Relaxed structures from a DFT study of these cases:
- H in place of one Si atom in the top plane of the Si-terminated NiSi2(111) surface; H sits at the side of the vacancy
- H in place of one Si atom 1.4 Å below the Si-terminated NiSi2(111) surface; H sits at the side of the vacancy
- H in place of one Si atom 3.0 Å below the Si-terminated NiSi2(111) surface; H sits at the side of the vacancy
- H in place of one Si atom 4.6 Å below the Si-terminated NiSi2(111) surface; H sits at the side of the vacancy

They can include metastable forms, forms that only their symmetry keeps from distorting, and reference structures, such as a clean host or a free molecule. Many lattices were held, and may come from another functional. Learned potentials proposed many of the starting structures, and made any amorphous part.

A slab (1 H, 16 Ni and 31 Si atoms), relaxed in rev-vdW-DF2 with the first 16 atoms held:
48
Lattice="7.6835 0 0 -3.8417 6.6541 0 0 0 24.5" pbc="T T F"
Si 0 2.218 5.5
Si 3.842 2.218 5.5
Si -1.921 5.545 5.5
Si 1.921 5.545 5.5
Ni 1.921 1.109 6.284
Ni 5.763 1.109 6.284
Ni 0 4.436 6.284
Ni 3.842 4.436 6.284
Si 0 0 7.068
Si 3.842 0 7.068
Si -1.921 3.327 7.068
Si 1.921 3.327 7.068
Si 1.921 1.109 8.637
Si 5.763 1.109 8.637
Si 0 4.436 8.637
Si 3.842 4.436 8.637
Ni -0.001 0.006 9.43
Ni -1.917 3.325 9.42
Ni 1.918 3.327 9.42
Ni -0.001 6.652 9.404
Si 0.001 2.225 10.249
Si 3.84 2.218 10.22
Si -1.918 5.547 10.228
Si 1.916 5.548 10.227
Si -0.002 0.016 11.803
Si 3.838 0.006 11.773
Si -1.919 3.342 11.798
Si 1.905 3.342 11.8
Ni 3.829 2.228 12.543
Ni -0.008 2.237 12.605
Ni -1.916 5.561 12.563
Ni 1.908 5.566 12.559
Si 1.913 1.11 13.381
Si 5.753 1.12 13.36
Si -0.004 4.473 13.412
Si 3.836 4.466 13.35
Si 3.882 2.225 14.917
Si 0.033 2.236 15.008
Si 1.931 5.545 15.017
Si -1.952 5.575 15.03
Ni 5.769 1.131 15.645
Ni 2.017 1.154 15.638
Ni 3.833 4.388 15.601
Ni -0.01 4.425 15.69
H -0.362 0.949 16.095
Si 1.94 3.342 16.428
Si 5.732 3.368 16.423
Si 0.03 6.651 16.436

A slab (1 H, 16 Ni and 31 Si atoms), relaxed in rev-vdW-DF2 with the first 16 atoms held:
48
Lattice="7.6835 0 0 -3.8417 6.6541 0 0 0 24.5" pbc="T T F"
Si 0 2.218 5.5
Si 3.842 2.218 5.5
Si -1.921 5.545 5.5
Si 1.921 5.545 5.5
Ni 1.921 1.109 6.284
Ni 5.763 1.109 6.284
Ni 0 4.436 6.284
Ni 3.842 4.436 6.284
Si 0 0 7.068
Si 3.842 0 7.068
Si -1.921 3.327 7.068
Si 1.921 3.327 7.068
Si 1.921 1.109 8.637
Si 5.763 1.109 8.637
Si 0 4.436 8.637
Si 3.842 4.436 8.637
Ni -1.919 3.329 9.404
Ni 1.92 3.33 9.421
Ni 0.004 6.652 9.42
Ni 3.836 6.652 9.429
Si -0.005 2.221 10.228
Si 3.842 2.22 10.221
Si -1.921 5.542 10.228
Si 1.916 5.541 10.25
Si 1.899 3.332 11.8
Si 5.756 3.326 11.772
Si -0.012 6.643 11.798
Si 3.827 6.646 11.803
Ni 3.827 2.222 12.543
Ni -0.025 2.216 12.559
Ni -1.932 5.531 12.562
Ni 1.901 5.541 12.605
Si 1.893 1.098 13.35
Si 5.748 1.11 13.361
Si -0.034 4.419 13.411
Si 3.837 4.441 13.381
Si 3.858 2.181 14.917
Si 0.006 2.211 15.016
Si 1.924 5.51 15.009
Si -1.962 5.559 15.029
Ni 1.959 1.143 15.6
Ni 5.748 1.094 15.645
Ni 3.851 4.331 15.637
Ni 0.005 4.452 15.688
H 2.835 6.497 16.104
Si 3.791 0.006 16.422
Si -1.902 3.305 16.435
Si 1.917 3.305 16.428

A slab (1 H, 16 Ni and 31 Si atoms), relaxed in rev-vdW-DF2 with the first 16 atoms held:
48
Lattice="7.6835 0 0 -3.8417 6.6541 0 0 0 24.5" pbc="T T F"
Si 0 2.218 5.5
Si 3.842 2.218 5.5
Si -1.921 5.545 5.5
Si 1.921 5.545 5.5
Ni 1.921 1.109 6.284
Ni 5.763 1.109 6.284
Ni 0 4.436 6.284
Ni 3.842 4.436 6.284
Si 0 0 7.068
Si 3.842 0 7.068
Si -1.921 3.327 7.068
Si 1.921 3.327 7.068
Si 1.921 1.109 8.637
Si 5.763 1.109 8.637
Si 0 4.436 8.637
Si 3.842 4.436 8.637
Ni 7.679 0 9.431
Ni -1.92 3.329 9.407
Ni 1.921 3.328 9.425
Ni 0.004 6.652 9.412
Si -0.004 2.222 10.24
Si 3.847 2.215 10.223
Si -1.917 5.544 10.225
Si 1.916 5.542 10.25
Si 7.672 0.002 11.804
Si -1.914 3.333 11.779
Si 1.916 3.332 11.8
Si 0.004 6.644 11.786
Ni 3.854 2.213 12.546
Ni -1.916 5.546 12.549
Ni -0.008 2.233 12.579
Ni 1.908 5.537 12.6
Si 1.912 1.104 13.347
Si 5.772 1.096 13.399
Si -0.013 4.44 13.429
Si 3.844 4.441 13.364
Si 3.848 2.221 14.908
Si -0.01 2.198 14.998
Si -1.98 5.599 14.976
Si 1.937 5.543 15.058
Ni 1.963 1.162 15.607
Ni 3.848 4.365 15.629
Ni 5.704 1.119 15.689
Ni -0.036 4.424 15.693
Si -1.928 3.343 16.409
Si 1.909 3.326 16.426
Si -0.067 6.613 16.391
H 5.771 1.874 17.201

A slab (1 H, 16 Ni and 31 Si atoms), relaxed in rev-vdW-DF2 with the first 16 atoms held:
48
Lattice="7.6835 0 0 -3.8417 6.6541 0 0 0 24.5" pbc="T T F"
Si 0 2.218 5.5
Si 3.842 2.218 5.5
Si -1.921 5.545 5.5
Si 1.921 5.545 5.5
Ni 1.921 1.109 6.284
Ni 5.763 1.109 6.284
Ni 0 4.436 6.284
Ni 3.842 4.436 6.284
Si 0 0 7.068
Si 3.842 0 7.068
Si -1.921 3.327 7.068
Si 1.921 3.327 7.068
Si 1.921 1.109 8.637
Si 5.763 1.109 8.637
Si 0 4.436 8.637
Si 3.842 4.436 8.637
Ni 0.006 0.004 9.409
Ni 3.836 0.003 9.409
Ni -1.919 3.325 9.431
Ni 1.921 3.318 9.41
Si -0.001 2.218 10.244
Si 3.847 2.219 10.244
Si -1.919 5.538 10.241
Si 1.92 5.543 10.192
Si -1.912 3.327 11.838
Si 1.926 3.333 11.791
Si 3.842 6.647 11.789
Si 0.005 6.651 11.792
Ni 1.923 5.546 12.469
Ni 0.013 2.215 12.575
Ni 3.853 2.225 12.574
Ni -1.919 5.54 12.568
Si 1.935 1.108 13.348
Si 5.777 1.046 13.375
Si 0.07 4.465 13.413
Si 3.774 4.481 13.423
Si -1.919 5.56 14.932
Si -0.049 2.209 14.956
Si 3.826 2.222 14.952
H 1.274 6.243 15.487
Ni 1.894 1.14 15.659
Ni 5.716 1.077 15.676
Ni -0.069 4.414 15.708
Ni 3.896 4.416 15.703
Si 1.916 3.412 16.219
Si 3.807 6.624 16.262
Si 5.746 3.282 16.442
Si -0.076 6.648 16.459

A slab (1 H, 16 Ni and 31 Si atoms), relaxed in rev-vdW-DF2 with the first 16 atoms held:
48
Lattice="7.6835 0 0 -3.8417 6.6541 0 0 0 24.5" pbc="T T F"
Si 0 2.218 5.5
Si 3.842 2.218 5.5
Si -1.921 5.545 5.5
Si 1.921 5.545 5.5
Ni 1.921 1.109 6.284
Ni 5.763 1.109 6.284
Ni 0 4.436 6.284
Ni 3.842 4.436 6.284
Si 0 0 7.068
Si 3.842 0 7.068
Si -1.921 3.327 7.068
Si 1.921 3.327 7.068
Si 1.921 1.109 8.637
Si 5.763 1.109 8.637
Si 0 4.436 8.637
Si 3.842 4.436 8.637
Ni 3.839 0.002 9.406
Ni 1.921 3.323 9.406
Ni 5.762 3.327 9.423
Ni 3.84 6.653 9.434
Si -0.003 2.224 10.246
Si 3.841 2.218 10.235
Si -1.917 5.54 10.246
Si 1.913 5.54 10.217
Si 0.009 0.005 11.818
Si 3.851 0.004 11.771
Si 1.929 3.333 11.771
Si 5.741 3.314 11.81
Ni 1.928 5.549 12.536
Ni 0.011 2.248 12.581
Ni 3.836 2.215 12.564
Ni -1.889 5.54 12.581
Si 1.927 1.112 13.372
Si 5.78 1.079 13.415
Si -0.011 4.43 13.412
Si 3.824 4.466 13.415
H 1.352 5.216 14.015
Si 3.839 2.217 14.949
Si 0.017 2.234 14.973
Si -1.899 5.552 14.973
Ni 1.92 1.109 15.687
Ni 5.767 1.172 15.697
Ni -0.014 4.428 15.732
Ni 3.899 4.409 15.697
Si 3.887 0.005 16.301
Si 1.948 3.364 16.301
Si 3.787 6.622 16.252
Si -1.904 3.337 16.471

A slab (1 H, 16 Ni and 31 Si atoms), relaxed in rev-vdW-DF2 with the first 16 atoms held:
48
Lattice="7.6835 0 0 -3.8417 6.6541 0 0 0 24.5" pbc="T T F"
Si 0 2.218 5.5
Si 3.842 2.218 5.5
Si -1.921 5.545 5.5
Si 1.921 5.545 5.5
Ni 1.921 1.109 6.284
Ni 5.763 1.109 6.284
Ni 0 4.436 6.284
Ni 3.842 4.436 6.284
Si 0 0 7.068
Si 3.842 0 7.068
Si -1.921 3.327 7.068
Si 1.921 3.327 7.068
Si 1.921 1.109 8.637
Si 5.763 1.109 8.637
Si 0 4.436 8.637
Si 3.842 4.436 8.637
Ni 0.005 0.002 9.408
Ni 3.834 0.003 9.424
Ni 1.924 3.322 9.404
Ni 5.76 3.326 9.424
Si -0.003 2.223 10.232
Si 1.923 5.543 10.194
Si 3.846 2.226 10.252
Si -1.926 5.535 10.251
Si 3.844 0.002 11.804
Si 1.927 3.34 11.783
Si 5.76 3.329 11.831
Si 3.84 6.648 11.786
Ni 0.005 2.225 12.548
Ni 1.925 5.549 12.478
Ni 3.842 2.233 12.588
Ni -1.926 5.536 12.586
Si 1.924 1.107 13.338
Si 5.769 1.045 13.381
Si 0.075 4.478 13.405
Si 3.766 4.484 13.46
Si 0.014 2.248 14.89
Si -1.915 5.52 14.944
Si 3.855 2.222 14.952
Ni 1.924 1.086 15.658
Ni 5.793 1.147 15.657
Ni -0.01 4.421 15.7
Ni 3.89 4.384 15.796
Si 7.657 0.008 16.217
Si 0.074 6.632 16.211
Si 1.903 3.312 16.263
Si -1.858 3.288 16.453
H 3.76 5.275 17.156

A slab (1 H, 16 Ni and 31 Si atoms), relaxed in rev-vdW-DF2 with the first 16 atoms held:
48
Lattice="7.6835 0 0 -3.8417 6.6541 0 0 0 24.5" pbc="T T F"
Si 0 2.218 5.5
Si 3.842 2.218 5.5
Si -1.921 5.545 5.5
Si 1.921 5.545 5.5
Ni 1.921 1.109 6.284
Ni 5.763 1.109 6.284
Ni 0 4.436 6.284
Ni 3.842 4.436 6.284
Si 0 0 7.068
Si 3.842 0 7.068
Si -1.921 3.327 7.068
Si 1.921 3.327 7.068
Si 1.921 1.109 8.637
Si 5.763 1.109 8.637
Si 0 4.436 8.637
Si 3.842 4.436 8.637
Ni 3.841 0.01 9.41
Ni 1.925 3.325 9.425
Ni 5.754 3.322 9.41
Ni -3.826 6.645 9.392
Si -0.003 2.218 10.225
Si -1.904 5.535 10.239
Si 1.92 5.548 10.225
Si 3.834 2.223 10.267
Si -3.837 6.652 11.749
Si -1.899 3.342 11.809
Si -0.002 6.627 11.809
Si 1.819 3.386 11.852
Ni -0.041 2.158 12.523
Ni 1.952 5.611 12.523
Ni 3.806 2.239 12.564
Ni -1.948 5.561 12.558
Si 1.877 1.14 13.319
Si 3.794 4.459 13.319
Si 5.735 1.125 13.352
H -0.943 4.981 13.634
Si 3.839 2.22 14.926
Si -0.01 2.282 14.863
Si 1.861 5.523 14.863
Si -1.883 5.523 14.959
Ni 1.921 1.097 15.619
Ni 3.853 4.443 15.619
Ni 5.752 1.116 15.665
Ni 0.019 4.426 15.795
Si 7.658 0.015 16.299
Si -1.912 3.328 16.385
Si 1.931 3.321 16.356
Si 0.004 6.646 16.385

A slab (1 H, 16 Ni and 31 Si atoms), relaxed in rev-vdW-DF2 with the first 16 atoms held:
48
Lattice="7.6835 0 0 -3.8417 6.6541 0 0 0 24.5" pbc="T T F"
Si 0 2.218 5.5
Si 3.842 2.218 5.5
Si -1.921 5.545 5.5
Si 1.921 5.545 5.5
Ni 1.921 1.109 6.284
Ni 5.763 1.109 6.284
Ni 0 4.436 6.284
Ni 3.842 4.436 6.284
Si 0 0 7.068
Si 3.842 0 7.068
Si -1.921 3.327 7.068
Si 1.921 3.327 7.068
Si 1.921 1.109 8.637
Si 5.763 1.109 8.637
Si 0 4.436 8.637
Si 3.842 4.436 8.637
Ni 0 -0.001 9.376
Ni 3.839 0.01 9.438
Ni 1.923 3.327 9.418
Ni 5.756 3.331 9.415
Si -0.001 2.22 10.229
Si -1.926 5.546 10.218
Si 1.932 5.539 10.234
Si 3.836 2.246 10.266
Si -3.785 6.643 11.729
Si -1.881 3.315 11.836
Si 0.068 6.636 11.802
Si 1.861 3.349 11.854
Ni -0.015 2.135 12.525
Ni -1.898 5.545 12.547
Ni 2.048 5.569 12.531
Ni 3.832 2.184 12.582
H -0.346 5.298 12.796
Si 1.892 1.115 13.348
Si 5.773 1.088 13.36
Si 3.88 4.423 13.357
Si 3.835 2.22 14.949
Si -0.009 2.292 14.857
Si -1.894 5.523 14.903
Si 1.878 5.519 14.872
Ni 1.906 1.117 15.652
Ni 5.762 1.117 15.661
Ni -0.006 4.445 15.743
Ni 3.837 4.44 15.668
Si 7.675 0.009 16.316
Si -1.908 3.338 16.378
Si 1.902 3.341 16.369
Si -0.003 6.648 16.366

A slab (1 H, 16 Ni and 31 Si atoms), relaxed in rev-vdW-DF2 with the first 16 atoms held:
48
Lattice="7.6835 0 0 -3.8417 6.6541 0 0 0 24.5" pbc="T T F"
Si 0 2.218 5.5
Si 3.842 2.218 5.5
Si -1.921 5.545 5.5
Si 1.921 5.545 5.5
Ni 1.921 1.109 6.284
Ni 5.763 1.109 6.284
Ni 0 4.436 6.284
Ni 3.842 4.436 6.284
Si 0 0 7.068
Si 3.842 0 7.068
Si -1.921 3.327 7.068
Si 1.921 3.327 7.068
Si 1.921 1.109 8.637
Si 5.763 1.109 8.637
Si 0 4.436 8.637
Si 3.842 4.436 8.637
Ni 0.002 0.006 9.347
Ni -1.92 3.329 9.401
Ni 1.913 3.337 9.404
Ni 0.004 6.648 9.4
Si -0.008 2.161 10.237
Si 3.834 2.217 10.2
Si -1.986 5.572 10.263
Si 1.994 5.589 10.271
Si -0.015 6.621 11.742
Si 1.9 3.337 11.756
Si 5.765 3.276 11.753
H 0.522 0.69 12.39
Ni 3.801 2.196 12.53
Ni 0.001 2.185 12.572
Ni -1.835 5.431 12.581
Ni 1.835 5.5 12.583
Si 3.827 4.485 13.242
Si 1.933 1.022 13.291
Si 5.762 1.055 13.264
Si 0.016 4.365 13.393
Si 0.011 2.242 14.938
Si 3.869 2.239 14.869
Si -1.898 5.537 14.91
Si 1.924 5.549 14.912
Ni 1.938 1.12 15.596
Ni 5.77 1.123 15.626
Ni 3.855 4.44 15.617
Ni 0.013 4.447 15.726
Si 0.011 0.004 16.33
Si 3.85 0.029 16.36
Si 1.952 3.323 16.363
Si 5.756 3.326 16.375

A slab (1 H, 16 Ni and 31 Si atoms), relaxed in rev-vdW-DF2 with the first 16 atoms held:
48
Lattice="7.6835 0 0 -3.8417 6.6541 0 0 0 24.5" pbc="T T F"
Si 0 2.218 5.5
Si 3.842 2.218 5.5
Si -1.921 5.545 5.5
Si 1.921 5.545 5.5
Ni 1.921 1.109 6.284
Ni 5.763 1.109 6.284
Ni 0 4.436 6.284
Ni 3.842 4.436 6.284
Si 0 0 7.068
Si 3.842 0 7.068
Si -1.921 3.327 7.068
Si 1.921 3.327 7.068
Si 1.921 1.109 8.637
Si 5.763 1.109 8.637
Si 0 4.436 8.637
Si 3.842 4.436 8.637
Ni -1.909 3.31 9.411
Ni 1.909 3.309 9.411
Ni 0 6.648 9.399
Ni 3.842 6.648 9.398
Si 3.842 2.213 10.223
Si 0 2.238 10.262
Si -1.952 5.548 10.262
Si 1.952 5.548 10.262
H 0 0.64 10.861
Si 3.842 0.009 11.77
Si -1.923 3.332 11.785
Si 1.923 3.332 11.785
Ni 3.842 2.228 12.547
Ni 0 2.302 12.592
Ni -1.855 5.517 12.571
Ni 1.856 5.517 12.571
Si 3.842 4.524 13.248
Si 1.862 1.078 13.262
Si 5.822 1.078 13.261
Si 0 4.449 13.399
Si 0 2.231 14.922
Si 3.841 2.223 14.86
Si -1.912 5.546 14.91
Si 1.912 5.546 14.91
Ni 1.928 1.116 15.622
Ni 5.755 1.116 15.622
Ni 3.842 4.436 15.613
Ni 0 4.441 15.724
Si 0 0.004 16.335
Si 3.842 0.028 16.364
Si 1.943 3.322 16.358
Si 5.74 3.322 16.358
